Relaxed structures from a DFT study of SiBr2I adsorbed on Si-terminated C49-TiSi2(021) (axes a < c < b)

They can include metastable forms and reference structures, such as a clean host or a free molecule. Learned potentials proposed many of the starting structures, and made any amorphous part.

A slab (Br2ISi61Ti30), relaxed in rev-vdW-DF2 with the first 50 atoms held:
94
Lattice="11.7086 0 0 -1.6479 11.592 0 0 0 25" pbc="T T F"
Si 1.822 2.099 6
Si 10.859 4.418 6
Si 8.188 6.736 6
Si 5.517 9.055 6
Si 2.845 11.373 6
Si 8.806 2.053 6.371
Si 6.135 4.371 6.371
Si 3.464 6.689 6.371
Si 0.793 9.008 6.371
Si 9.83 11.326 6.371
Ti 7.108 0.096 7.026
Ti 4.437 2.414 7.026
Ti 1.766 4.732 7.026
Ti -0.906 7.051 7.026
Ti 8.132 9.369 7.026
Ti 11.299 2.226 7.299
Ti 8.627 4.544 7.299
Ti 5.956 6.863 7.299
Ti 3.285 9.181 7.299
Ti 0.614 11.499 7.299
Si 9.6 0.269 7.954
Si 6.929 2.587 7.954
Si 4.258 4.906 7.954
Si 1.586 7.224 7.954
Si -1.085 9.543 7.954
Si 4.876 0.222 8.325
Si 2.205 2.541 8.325
Si -0.466 4.859 8.325
Si 8.571 7.177 8.325
Si 5.9 9.496 8.325
Si 0.732 0.844 9.162
Si 9.77 3.162 9.162
Si 7.098 5.481 9.162
Si 4.427 7.799 9.162
Si 1.756 10.117 9.162
Si 7.717 0.797 9.533
Si 5.045 3.115 9.533
Si 2.374 5.434 9.533
Si -0.297 7.752 9.533
Si 8.74 10.07 9.533
Ti 3.347 1.158 10.188
Ti 0.676 3.477 10.188
Ti 9.713 5.795 10.188
Ti 7.042 8.114 10.188
Ti 4.371 10.432 10.188
Ti 10.209 0.97 10.46
Ti 7.538 3.289 10.46
Ti 4.866 5.607 10.46
Ti 2.195 7.926 10.46
Ti -0.476 10.244 10.46
Si 5.841 1.327 11.131
Si 3.189 3.649 11.12
Si 0.498 5.985 11.134
Si 9.532 8.321 11.144
Si 6.88 10.593 11.142
Si 1.128 1.278 11.48
Si 10.127 3.595 11.459
Si 7.469 5.917 11.48
Si 4.821 8.274 11.5
Si 2.171 10.569 11.486
Si 8.68 1.881 12.302
Si 6.014 4.232 12.318
Si 3.343 6.57 12.314
Si 0.671 8.891 12.329
Si 9.797 11.283 12.544
Si 3.951 1.823 12.795
Si 1.324 4.151 12.768
Si 10.215 6.542 12.81
Si 7.613 8.738 12.806
Si 4.939 11.088 12.779
Ti 11.224 2.231 13.276
Ti 8.55 4.432 13.285
Ti 5.852 6.797 13.309
Ti 3.214 9.114 13.329
Ti 0.672 11.436 13.319
Ti 6.477 2.04 13.614
Ti 3.801 4.371 13.599
Ti 1.115 6.7 13.606
Ti 7.455 11.261 13.619
Ti 10.132 9.023 13.701
Si 11.037 4.633 14.014
Si 4.832 0.121 14.348
Si 5.729 9.354 14.293
Si 2.172 2.477 14.409
Si 8.238 6.785 14.395
Si 8.926 2.093 14.61
Si 6.235 4.472 14.637
Si 3.556 6.784 14.624
Si 0.865 9.179 14.639
Si 0.585 0.7 14.963
Br 8.789 10.405 15.687
Si 9.874 7.632 15.842
I 0.183 5.734 16.265
Br 9.333 7.794 18.037

A slab (Br2ISi61Ti30), relaxed in rev-vdW-DF2 with the first 50 atoms held:
94
Lattice="11.7086 0 0 -1.6479 11.592 0 0 0 25" pbc="T T F"
Si 1.822 2.099 6
Si 10.859 4.418 6
Si 8.188 6.736 6
Si 5.517 9.055 6
Si 2.845 11.373 6
Si 8.806 2.053 6.371
Si 6.135 4.371 6.371
Si 3.464 6.689 6.371
Si 0.793 9.008 6.371
Si 9.83 11.326 6.371
Ti 7.108 0.096 7.026
Ti 4.437 2.414 7.026
Ti 1.766 4.732 7.026
Ti -0.906 7.051 7.026
Ti 8.132 9.369 7.026
Ti 11.299 2.226 7.299
Ti 8.627 4.544 7.299
Ti 5.956 6.863 7.299
Ti 3.285 9.181 7.299
Ti 0.614 11.499 7.299
Si 9.6 0.269 7.954
Si 6.929 2.587 7.954
Si 4.258 4.906 7.954
Si 1.586 7.224 7.954
Si -1.085 9.543 7.954
Si 4.876 0.222 8.325
Si 2.205 2.541 8.325
Si -0.466 4.859 8.325
Si 8.571 7.177 8.325
Si 5.9 9.496 8.325
Si 0.732 0.844 9.162
Si 9.77 3.162 9.162
Si 7.098 5.481 9.162
Si 4.427 7.799 9.162
Si 1.756 10.117 9.162
Si 7.717 0.797 9.533
Si 5.045 3.115 9.533
Si 2.374 5.434 9.533
Si -0.297 7.752 9.533
Si 8.74 10.07 9.533
Ti 3.347 1.158 10.188
Ti 0.676 3.477 10.188
Ti 9.713 5.795 10.188
Ti 7.042 8.114 10.188
Ti 4.371 10.432 10.188
Ti 10.209 0.97 10.46
Ti 7.538 3.289 10.46
Ti 4.866 5.607 10.46
Ti 2.195 7.926 10.46
Ti -0.476 10.244 10.46
Si 5.847 1.339 11.132
Si 0.502 5.978 11.131
Si 9.537 8.293 11.13
Si 6.868 10.609 11.131
Si 3.175 3.658 11.163
Si 1.116 1.285 11.483
Si 10.179 3.639 11.505
Si 7.51 5.959 11.511
Si 4.842 8.274 11.512
Si 2.171 10.59 11.506
Si 8.702 1.942 12.319
Si 6.042 4.261 12.318
Si 3.369 6.58 12.319
Si 0.699 8.889 12.319
Si 9.722 11.203 12.325
Si 10.284 6.472 12.794
Si 7.619 8.779 12.804
Si 4.959 11.093 12.796
Si 3.955 1.811 12.865
Si 1.237 4.17 12.86
Ti 11.22 2.163 13.306
Ti 8.587 4.488 13.327
Ti 5.91 6.81 13.342
Ti 3.234 9.132 13.329
Ti 0.563 11.413 13.306
Ti 6.461 2.045 13.618
Ti 3.814 4.392 13.63
Ti 1.115 6.683 13.619
Ti 10.153 9.004 13.611
Ti 7.484 11.319 13.611
Si 2.007 2.318 14.233
Si 4.831 0.082 14.37
Si -0.6 4.796 14.364
Si 8.486 7.089 14.364
Si 5.823 9.399 14.364
Si 8.892 2.142 14.636
Si 6.255 4.465 14.625
Si 3.54 6.816 14.628
Si 0.869 9.102 14.635
Si 9.92 11.429 14.64
Si 2.162 2.519 16.567
Br 3.647 4.117 17.165
Br 0.207 3.078 17.522
I 2.855 0.4 17.652

A slab (Br2ISi61Ti30), relaxed in rev-vdW-DF2 with the first 50 atoms held:
94
Lattice="11.7086 0 0 -1.6479 11.592 0 0 0 25" pbc="T T F"
Si 1.822 2.099 6
Si 10.859 4.418 6
Si 8.188 6.736 6
Si 5.517 9.055 6
Si 2.845 11.373 6
Si 8.806 2.053 6.371
Si 6.135 4.371 6.371
Si 3.464 6.689 6.371
Si 0.793 9.008 6.371
Si 9.83 11.326 6.371
Ti 7.108 0.096 7.026
Ti 4.437 2.414 7.026
Ti 1.766 4.732 7.026
Ti -0.906 7.051 7.026
Ti 8.132 9.369 7.026
Ti 11.299 2.226 7.299
Ti 8.627 4.544 7.299
Ti 5.956 6.863 7.299
Ti 3.285 9.181 7.299
Ti 0.614 11.499 7.299
Si 9.6 0.269 7.954
Si 6.929 2.587 7.954
Si 4.258 4.906 7.954
Si 1.586 7.224 7.954
Si -1.085 9.543 7.954
Si 4.876 0.222 8.325
Si 2.205 2.541 8.325
Si -0.466 4.859 8.325
Si 8.571 7.177 8.325
Si 5.9 9.496 8.325
Si 0.732 0.844 9.162
Si 9.77 3.162 9.162
Si 7.098 5.481 9.162
Si 4.427 7.799 9.162
Si 1.756 10.117 9.162
Si 7.717 0.797 9.533
Si 5.045 3.115 9.533
Si 2.374 5.434 9.533
Si -0.297 7.752 9.533
Si 8.74 10.07 9.533
Ti 3.347 1.158 10.188
Ti 0.676 3.477 10.188
Ti 9.713 5.795 10.188
Ti 7.042 8.114 10.188
Ti 4.371 10.432 10.188
Ti 10.209 0.97 10.46
Ti 7.538 3.289 10.46
Ti 4.866 5.607 10.46
Ti 2.195 7.926 10.46
Ti -0.476 10.244 10.46
Si 5.845 1.336 11.138
Si 3.172 3.655 11.128
Si 0.507 5.988 11.14
Si 9.551 8.292 11.147
Si 6.869 10.614 11.13
Si 1.128 1.332 11.484
Si 10.188 3.629 11.505
Si 7.478 5.923 11.481
Si 4.843 8.255 11.487
Si 2.141 10.561 11.49
Si 8.714 1.926 12.314
Si 6.022 4.25 12.323
Si 3.337 6.572 12.315
Si 9.736 11.21 12.309
Si 0.778 8.983 12.61
Si 3.934 1.855 12.791
Si 1.257 4.142 12.774
Si 10.301 6.449 12.793
Si 7.617 8.812 12.806
Si 4.976 11.106 12.793
Ti 11.253 2.156 13.327
Ti 8.573 4.444 13.292
Ti 5.871 6.808 13.32
Ti 3.357 9.115 13.323
Ti 0.542 11.579 13.313
Ti 6.475 2.062 13.61
Ti 3.788 4.386 13.61
Ti 1.076 6.635 13.642
Ti 10.137 9.004 13.584
Ti 7.506 11.32 13.611
Si 8.349 6.93 14.189
Si 2.125 2.493 14.339
Si -0.565 4.667 14.295
Si 4.853 0.197 14.412
Si 5.841 9.412 14.351
Si 8.896 2.134 14.629
Si 6.219 4.484 14.636
Si 3.502 6.802 14.627
Si 9.95 11.387 14.621
Si 1.669 10.059 14.992
I -0.216 7.947 16.051
Si 9.034 7 16.399
Br 9.058 5.126 17.642
Br 8.123 8.6 17.671

A slab (Br2ISi61Ti30), relaxed in rev-vdW-DF2 with the first 50 atoms held:
94
Lattice="11.7086 0 0 -1.6479 11.592 0 0 0 25" pbc="T T F"
Si 1.822 2.099 6
Si 10.859 4.418 6
Si 8.188 6.736 6
Si 5.517 9.055 6
Si 2.845 11.373 6
Si 8.806 2.053 6.371
Si 6.135 4.371 6.371
Si 3.464 6.689 6.371
Si 0.793 9.008 6.371
Si 9.83 11.326 6.371
Ti 7.108 0.096 7.026
Ti 4.437 2.414 7.026
Ti 1.766 4.732 7.026
Ti -0.906 7.051 7.026
Ti 8.132 9.369 7.026
Ti 11.299 2.226 7.299
Ti 8.627 4.544 7.299
Ti 5.956 6.863 7.299
Ti 3.285 9.181 7.299
Ti 0.614 11.499 7.299
Si 9.6 0.269 7.954
Si 6.929 2.587 7.954
Si 4.258 4.906 7.954
Si 1.586 7.224 7.954
Si -1.085 9.543 7.954
Si 4.876 0.222 8.325
Si 2.205 2.541 8.325
Si -0.466 4.859 8.325
Si 8.571 7.177 8.325
Si 5.9 9.496 8.325
Si 0.732 0.844 9.162
Si 9.77 3.162 9.162
Si 7.098 5.481 9.162
Si 4.427 7.799 9.162
Si 1.756 10.117 9.162
Si 7.717 0.797 9.533
Si 5.045 3.115 9.533
Si 2.374 5.434 9.533
Si -0.297 7.752 9.533
Si 8.74 10.07 9.533
Ti 3.347 1.158 10.188
Ti 0.676 3.477 10.188
Ti 9.713 5.795 10.188
Ti 7.042 8.114 10.188
Ti 4.371 10.432 10.188
Ti 10.209 0.97 10.46
Ti 7.538 3.289 10.46
Ti 4.866 5.607 10.46
Ti 2.195 7.926 10.46
Ti -0.476 10.244 10.46
Si 5.844 1.335 11.131
Si 3.176 3.657 11.132
Si 9.539 8.296 11.132
Si 6.866 10.611 11.13
Si 0.504 5.977 11.165
Si 1.148 1.316 11.505
Si 10.152 3.603 11.483
Si 7.508 5.957 11.505
Si 4.838 8.277 11.511
Si 2.171 10.592 11.512
Si 8.699 1.929 12.325
Si 6.03 4.26 12.319
Si 3.369 6.58 12.318
Si 0.697 8.898 12.319
Si 9.736 11.207 12.318
Si 3.935 1.82 12.796
Si 7.613 8.79 12.795
Si 4.948 11.098 12.804
Si 1.284 4.13 12.866
Si 10.274 6.489 12.862
Ti 11.249 2.138 13.304
Ti 8.548 4.482 13.305
Ti 5.916 6.806 13.325
Ti 3.239 9.128 13.342
Ti 0.562 11.451 13.327
Ti 6.461 2.045 13.611
Ti 3.79 4.364 13.618
Ti 1.143 6.711 13.64
Ti 10.152 9.002 13.619
Ti 7.482 11.322 13.611
Si 11.04 4.631 14.232
Si 4.8 0.126 14.364
Si 2.159 2.4 14.37
Si 8.437 7.114 14.365
Si 5.815 9.408 14.364
Si 8.898 2.157 14.639
Si 6.221 4.461 14.635
Si 3.588 6.784 14.624
Si 0.869 9.14 14.627
Si 9.906 11.422 14.635
Si -0.508 4.838 16.562
Br 0.976 6.453 17.121
Br 9.252 5.395 17.53
I 0.207 2.736 17.662

A slab (Br2ISi61Ti30), relaxed in rev-vdW-DF2 with the first 50 atoms held:
94
Lattice="11.7086 0 0 -1.6479 11.592 0 0 0 25" pbc="T T F"
Si 1.822 2.099 6
Si 10.859 4.418 6
Si 8.188 6.736 6
Si 5.517 9.055 6
Si 2.845 11.373 6
Si 8.806 2.053 6.371
Si 6.135 4.371 6.371
Si 3.464 6.689 6.371
Si 0.793 9.008 6.371
Si 9.83 11.326 6.371
Ti 7.108 0.096 7.026
Ti 4.437 2.414 7.026
Ti 1.766 4.732 7.026
Ti -0.906 7.051 7.026
Ti 8.132 9.369 7.026
Ti 11.299 2.226 7.299
Ti 8.627 4.544 7.299
Ti 5.956 6.863 7.299
Ti 3.285 9.181 7.299
Ti 0.614 11.499 7.299
Si 9.6 0.269 7.954
Si 6.929 2.587 7.954
Si 4.258 4.906 7.954
Si 1.586 7.224 7.954
Si -1.085 9.543 7.954
Si 4.876 0.222 8.325
Si 2.205 2.541 8.325
Si -0.466 4.859 8.325
Si 8.571 7.177 8.325
Si 5.9 9.496 8.325
Si 0.732 0.844 9.162
Si 9.77 3.162 9.162
Si 7.098 5.481 9.162
Si 4.427 7.799 9.162
Si 1.756 10.117 9.162
Si 7.717 0.797 9.533
Si 5.045 3.115 9.533
Si 2.374 5.434 9.533
Si -0.297 7.752 9.533
Si 8.74 10.07 9.533
Ti 3.347 1.158 10.188
Ti 0.676 3.477 10.188
Ti 9.713 5.795 10.188
Ti 7.042 8.114 10.188
Ti 4.371 10.432 10.188
Ti 10.209 0.97 10.46
Ti 7.538 3.289 10.46
Ti 4.866 5.607 10.46
Ti 2.195 7.926 10.46
Ti -0.476 10.244 10.46
Si 5.854 1.332 11.13
Si 3.172 3.668 11.133
Si 0.495 5.982 11.125
Si 9.533 8.288 11.134
Si 6.865 10.606 11.132
Si 1.099 1.278 11.487
Si 10.166 3.641 11.497
Si 7.508 5.96 11.508
Si 4.833 8.258 11.508
Si 2.145 10.541 11.48
Si 8.697 1.94 12.305
Si 6.039 4.266 12.315
Si 3.366 6.556 12.33
Si 0.683 8.862 12.32
Si 9.695 11.184 12.319
Si 3.967 1.841 12.785
Si 1.224 4.189 12.805
Si 10.283 6.458 12.812
Si 7.611 8.772 12.812
Si 4.992 11.086 12.822
Ti 11.195 2.175 13.311
Ti 8.579 4.492 13.325
Ti 5.903 6.799 13.344
Ti 3.242 9.104 13.344
Ti 0.541 11.393 13.285
Ti 6.48 2.064 13.572
Ti 3.794 4.342 13.626
Ti 1.116 6.677 13.616
Ti 10.149 8.996 13.616
Ti 7.474 11.322 13.615
Si 1.932 2.245 14.063
Si 4.673 0.017 14.224
Si -0.581 4.764 14.372
Si 8.485 7.079 14.367
Si 5.819 9.389 14.379
Si 8.883 2.147 14.623
Si 6.257 4.465 14.622
Si 3.551 6.796 14.642
Si 0.872 9.099 14.641
Si 9.905 11.414 14.639
I 3.037 3.293 16.323
Si 4.413 0.909 16.359
Br 6.244 1.523 17.512
Br 1.5 11.291 17.77

A slab (Br2ISi61Ti30), relaxed in rev-vdW-DF2 with the first 50 atoms held:
94
Lattice="11.7086 0 0 -1.6479 11.592 0 0 0 25" pbc="T T F"
Si 1.822 2.099 6
Si 10.859 4.418 6
Si 8.188 6.736 6
Si 5.517 9.055 6
Si 2.845 11.373 6
Si 8.806 2.053 6.371
Si 6.135 4.371 6.371
Si 3.464 6.689 6.371
Si 0.793 9.008 6.371
Si 9.83 11.326 6.371
Ti 7.108 0.096 7.026
Ti 4.437 2.414 7.026
Ti 1.766 4.732 7.026
Ti -0.906 7.051 7.026
Ti 8.132 9.369 7.026
Ti 11.299 2.226 7.299
Ti 8.627 4.544 7.299
Ti 5.956 6.863 7.299
Ti 3.285 9.181 7.299
Ti 0.614 11.499 7.299
Si 9.6 0.269 7.954
Si 6.929 2.587 7.954
Si 4.258 4.906 7.954
Si 1.586 7.224 7.954
Si -1.085 9.543 7.954
Si 4.876 0.222 8.325
Si 2.205 2.541 8.325
Si -0.466 4.859 8.325
Si 8.571 7.177 8.325
Si 5.9 9.496 8.325
Si 0.732 0.844 9.162
Si 9.77 3.162 9.162
Si 7.098 5.481 9.162
Si 4.427 7.799 9.162
Si 1.756 10.117 9.162
Si 7.717 0.797 9.533
Si 5.045 3.115 9.533
Si 2.374 5.434 9.533
Si -0.297 7.752 9.533
Si 8.74 10.07 9.533
Ti 3.347 1.158 10.188
Ti 0.676 3.477 10.188
Ti 9.713 5.795 10.188
Ti 7.042 8.114 10.188
Ti 4.371 10.432 10.188
Ti 10.209 0.97 10.46
Ti 7.538 3.289 10.46
Ti 4.866 5.607 10.46
Ti 2.195 7.926 10.46
Ti -0.476 10.244 10.46
Si 5.858 1.351 11.135
Si 3.192 3.67 11.135
Si 0.502 5.976 11.117
Si 9.531 8.283 11.143
Si 6.871 10.599 11.122
Si 1.102 1.28 11.473
Si 10.17 3.626 11.484
Si 7.468 5.896 11.492
Si 4.822 8.274 11.458
Si 2.131 10.545 11.472
Si 8.678 1.935 12.326
Si 3.362 6.551 12.295
Si 0.674 8.866 12.313
Si 9.692 11.19 12.307
Si 6.103 4.303 12.662
Si 3.957 1.854 12.806
Si 1.251 4.173 12.778
Si 10.324 6.457 12.775
Si 7.624 8.773 12.803
Si 4.964 11.053 12.784
Ti 11.236 2.182 13.293
Ti 8.69 4.498 13.335
Ti 5.862 6.913 13.262
Ti 3.241 9.054 13.263
Ti 0.518 11.414 13.286
Ti 3.732 4.38 13.625
Ti 1.138 6.693 13.596
Ti 10.167 9.022 13.61
Ti 7.472 11.321 13.597
Ti 6.472 1.925 13.689
Si 2.951 11.46 14.134
Si 1.964 2.276 14.151
Si 5.816 9.39 14.331
Si -0.511 4.772 14.357
Si 8.611 7.118 14.418
Si 3.561 6.801 14.605
Si 0.894 9.119 14.628
Si 9.9 11.426 14.623
Si 9.013 2.119 14.651
Si 6.902 5.653 15.087
Si 7.211 3.465 15.566
Br 2.927 3.404 15.99
I 5.591 0.614 16.319
Br 7.918 3.206 17.73
